Relaxed surfaces of CuRh4In5 (P4/m)

Miller indices refer to the conventional cell with roughly a = 7.2 Å, c = 3.2 Å. A slab's termination, or an adsorbate's site, needn't be the most stable one. Unless it was free, the lattice is the bulk crystal's, which may come from another functional.

A (310) slab (4 Cu, 20 In and 16 Rh atoms), relaxed in RPBE:
40
Lattice="3.1995 0 0 0 23.3973 0 0 0 21.4456" pbc="T T F"
In 1.6 2.015 6.916
In 1.6 16.177 6.953
In 1.6 20.783 7.005
In 1.6 6.56 7.134
In 1.6 11.573 7.069
Cu 0 9.028 7.294
Rh 0 18.486 7.285
Rh 0 23.111 7.263
Rh 0 13.864 7.354
Rh 0 4.221 7.545
In 1.6 23.144 9.431
Cu 0 2.188 9.518
In 1.6 13.952 9.55
Rh 0 16.27 9.481
In 1.6 18.588 9.486
Rh 0 7.025 9.576
In 1.6 9.311 9.563
Rh 0 11.585 9.554
In 1.6 4.652 9.703
Rh 0 20.809 9.841
Rh 0 0.249 11.605
In 1.6 16.406 11.743
In 1.6 7.105 11.896
Rh 0 9.473 11.891
In 1.6 11.747 11.883
Rh 0 14.033 11.87
Cu 0 18.87 11.928
In 1.6 2.469 11.96
Rh 0 4.787 11.964
In 1.6 21.311 12.015
Rh 0 16.836 13.901
Rh 0 7.194 14.092
Rh 0 2.571 14.16
Cu 0 12.03 14.152
Rh 0 21.344 14.182
In 1.6 14.497 14.312
In 1.6 0.274 14.441
In 1.6 9.485 14.376
In 1.6 4.881 14.493
In 1.6 19.043 14.529

A (310) slab with H added as an adsorbate (8 Cu, 1 H, 40 In and 32 Rh atoms), relaxed in RPBE with the first 40 atoms held:
81
Lattice="6.399 0 0 0 23.3973 0 0 0 21.4456" pbc="T T F"
In 1.6 2.015 5.666
In 4.799 2.015 5.666
In 1.6 16.177 5.703
In 4.799 16.177 5.703
In 1.6 11.573 5.819
In 4.799 11.573 5.819
In 1.6 20.783 5.755
In 4.799 20.783 5.755
In 1.6 6.56 5.884
In 4.799 6.56 5.884
Cu 0 9.028 6.044
Cu 3.2 9.028 6.044
Rh 0 18.486 6.035
Rh 3.2 18.486 6.035
Rh 0 23.111 6.013
Rh 3.2 23.111 6.013
Rh 0 13.864 6.104
Rh 3.2 13.864 6.104
Rh 0 4.221 6.295
Rh 3.2 4.221 6.295
Rh 0 16.27 8.231
Rh 3.2 16.27 8.231
In 1.6 18.588 8.236
In 4.799 18.588 8.236
In 1.6 23.144 8.181
In 4.799 23.144 8.181
Cu 0 2.188 8.268
Cu 3.2 2.188 8.268
Rh 0 7.025 8.326
Rh 3.2 7.025 8.326
In 1.6 9.311 8.313
In 4.799 9.311 8.313
Rh 0 11.585 8.304
Rh 3.2 11.585 8.304
In 1.6 13.952 8.3
In 4.799 13.952 8.3
In 1.6 4.652 8.453
In 4.799 4.652 8.453
Rh 0 20.809 8.591
Rh 3.2 20.809 8.591
Rh 0.006 0.263 10.367
Rh 3.193 0.263 10.367
In 1.6 16.406 10.494
In 4.799 16.41 10.49
In 1.6 7.12 10.643
In 4.799 7.105 10.64
Rh 3.206 9.477 10.64
Rh 6.393 9.477 10.64
In 1.6 11.744 10.585
Rh 0 14.038 10.621
Rh 3.199 14.038 10.621
In 1.6 2.483 10.706
Rh 3.202 4.786 10.716
Rh 6.397 4.786 10.716
In 4.799 11.759 10.693
Cu 3.212 18.875 10.688
Cu 6.387 18.875 10.688
In 4.799 2.47 10.761
In 1.6 21.286 10.756
In 4.799 21.324 10.755
Rh 0 16.824 12.656
Rh 3.199 16.824 12.656
Rh 3.209 7.203 12.839
Rh 6.39 7.203 12.839
Cu 0.196 12.035 12.921
Cu 3.004 12.035 12.921
Rh 3.217 21.306 12.926
Rh 6.382 21.306 12.926
Rh 0.086 2.54 12.993
Rh 3.113 2.54 12.993
In 4.799 14.481 13.039
In 1.6 0.164 13.094
In 1.6 9.481 13.144
In 4.799 9.486 13.114
In 1.6 14.525 13.102
In 1.6 4.959 13.203
In 4.799 0.257 13.258
In 4.799 4.863 13.25
In 1.6 19.027 13.286
In 4.799 19.013 13.289
H 1.6 2.568 13.956

A (310) slab with H added as an adsorbate (8 Cu, 1 H, 40 In and 32 Rh atoms), relaxed in RPBE with the first 40 atoms held:
81
Lattice="6.399 0 0 0 23.3973 0 0 0 21.4456" pbc="T T F"
In 1.6 2.015 5.666
In 4.799 2.015 5.666
In 1.6 16.177 5.703
In 4.799 16.177 5.703
In 1.6 11.573 5.819
In 4.799 11.573 5.819
In 1.6 20.783 5.755
In 4.799 20.783 5.755
In 1.6 6.56 5.884
In 4.799 6.56 5.884
Cu 0 9.028 6.044
Cu 3.2 9.028 6.044
Rh 0 18.486 6.035
Rh 3.2 18.486 6.035
Rh 0 23.111 6.013
Rh 3.2 23.111 6.013
Rh 0 13.864 6.104
Rh 3.2 13.864 6.104
Rh 0 4.221 6.295
Rh 3.2 4.221 6.295
Rh 0 16.27 8.231
Rh 3.2 16.27 8.231
In 1.6 18.588 8.236
In 4.799 18.588 8.236
In 1.6 23.144 8.181
In 4.799 23.144 8.181
Cu 0 2.188 8.268
Cu 3.2 2.188 8.268
Rh 0 7.025 8.326
Rh 3.2 7.025 8.326
In 1.6 9.311 8.313
In 4.799 9.311 8.313
Rh 0 11.585 8.304
Rh 3.2 11.585 8.304
In 1.6 13.952 8.3
In 4.799 13.952 8.3
In 1.6 4.652 8.453
In 4.799 4.652 8.453
Rh 0 20.809 8.591
Rh 3.2 20.809 8.591
Rh 0 0.265 10.375
Rh 3.2 0.259 10.364
In 1.6 16.408 10.494
In 4.799 16.408 10.494
In 1.599 7.102 10.645
In 4.8 7.102 10.645
Rh 0 9.469 10.638
Rh 3.2 9.469 10.642
In 1.599 11.745 10.632
In 4.8 11.745 10.632
Rh 0 14.036 10.622
Rh 3.2 14.032 10.621
In 1.61 2.474 10.706
In 4.789 2.474 10.706
Rh 0 4.76 10.705
Rh 3.2 4.787 10.721
Cu 0 18.877 10.687
Cu 3.2 18.869 10.677
In 1.602 21.307 10.76
In 4.797 21.307 10.76
Rh 0 16.839 12.655
Rh 3.2 16.833 12.655
Rh 0 7.189 12.835
Rh 3.2 7.185 12.844
Rh 3.2 2.553 12.913
Cu 0 12.022 12.906
Cu 3.2 12.025 12.904
Rh 0 21.33 12.921
Rh 3.2 21.356 12.936
Rh 0 2.559 12.986
In 1.599 9.475 13.127
In 4.8 9.475 13.127
In 1.599 14.501 13.064
In 4.8 14.501 13.064
In 1.591 0.256 13.167
In 4.808 0.256 13.167
In 1.594 4.876 13.238
In 4.805 4.876 13.238
In 1.607 19.044 13.279
In 4.792 19.044 13.279
H 0 2.294 14.557

A (310) slab (8 Cu, 40 In and 32 Rh atoms), relaxed in RPBE with the first 40 atoms held:
80
Lattice="6.399 0 0 0 23.3973 0 0 0 21.4456" pbc="T T F"
In 1.6 2.015 5.666
In 4.799 2.015 5.666
In 1.6 16.177 5.703
In 4.799 16.177 5.703
In 1.6 11.573 5.819
In 4.799 11.573 5.819
In 1.6 20.783 5.755
In 4.799 20.783 5.755
In 1.6 6.56 5.884
In 4.799 6.56 5.884
Cu 0 9.028 6.044
Cu 3.2 9.028 6.044
Rh 0 18.486 6.035
Rh 3.2 18.486 6.035
Rh 0 23.111 6.013
Rh 3.2 23.111 6.013
Rh 0 13.864 6.104
Rh 3.2 13.864 6.104
Rh 0 4.221 6.295
Rh 3.2 4.221 6.295
Rh 0 16.27 8.231
Rh 3.2 16.27 8.231
In 1.6 18.588 8.236
In 4.799 18.588 8.236
In 1.6 23.144 8.181
In 4.799 23.144 8.181
Cu 0 2.188 8.268
Cu 3.2 2.188 8.268
Rh 0 7.025 8.326
Rh 3.2 7.025 8.326
In 1.6 9.311 8.313
In 4.799 9.311 8.313
Rh 0 11.585 8.304
Rh 3.2 11.585 8.304
In 1.6 13.952 8.3
In 4.799 13.952 8.3
In 1.6 4.652 8.453
In 4.799 4.652 8.453
Rh 0 20.809 8.591
Rh 3.2 20.809 8.591
Rh 0.001 0.255 10.356
Rh 3.199 0.255 10.356
In 1.6 16.403 10.497
In 4.799 16.422 10.489
In 1.6 7.108 10.636
Rh 3.209 9.473 10.642
Rh 6.389 9.473 10.642
In 1.6 11.74 10.568
Rh 3.202 14.037 10.624
Rh 6.396 14.037 10.624
In 1.6 2.471 10.714
In 4.799 2.471 10.705
Rh 0.001 4.787 10.714
Rh 3.198 4.787 10.714
In 4.799 7.099 10.652
In 4.799 11.755 10.718
Cu 0.025 18.884 10.681
Cu 3.175 18.884 10.681
In 1.6 21.323 10.761
In 4.799 21.313 10.762
Rh 3.203 16.871 12.652
Rh 6.396 16.871 12.652
Rh 0.027 7.177 12.842
Rh 3.172 7.177 12.842
Rh 3.208 2.569 12.91
Rh 6.391 2.569 12.91
Cu 0.259 12.074 12.911
Cu 2.94 12.074 12.911
Rh 3.2 21.358 12.931
Rh 6.398 21.358 12.931
In 4.799 14.514 13.031
In 4.799 9.417 13.114
In 1.6 9.492 13.143
In 1.6 14.579 13.116
In 1.6 0.28 13.191
In 4.799 0.274 13.195
In 1.6 4.859 13.247
In 4.799 4.883 13.244
In 1.6 19.07 13.287
In 4.799 19.071 13.285
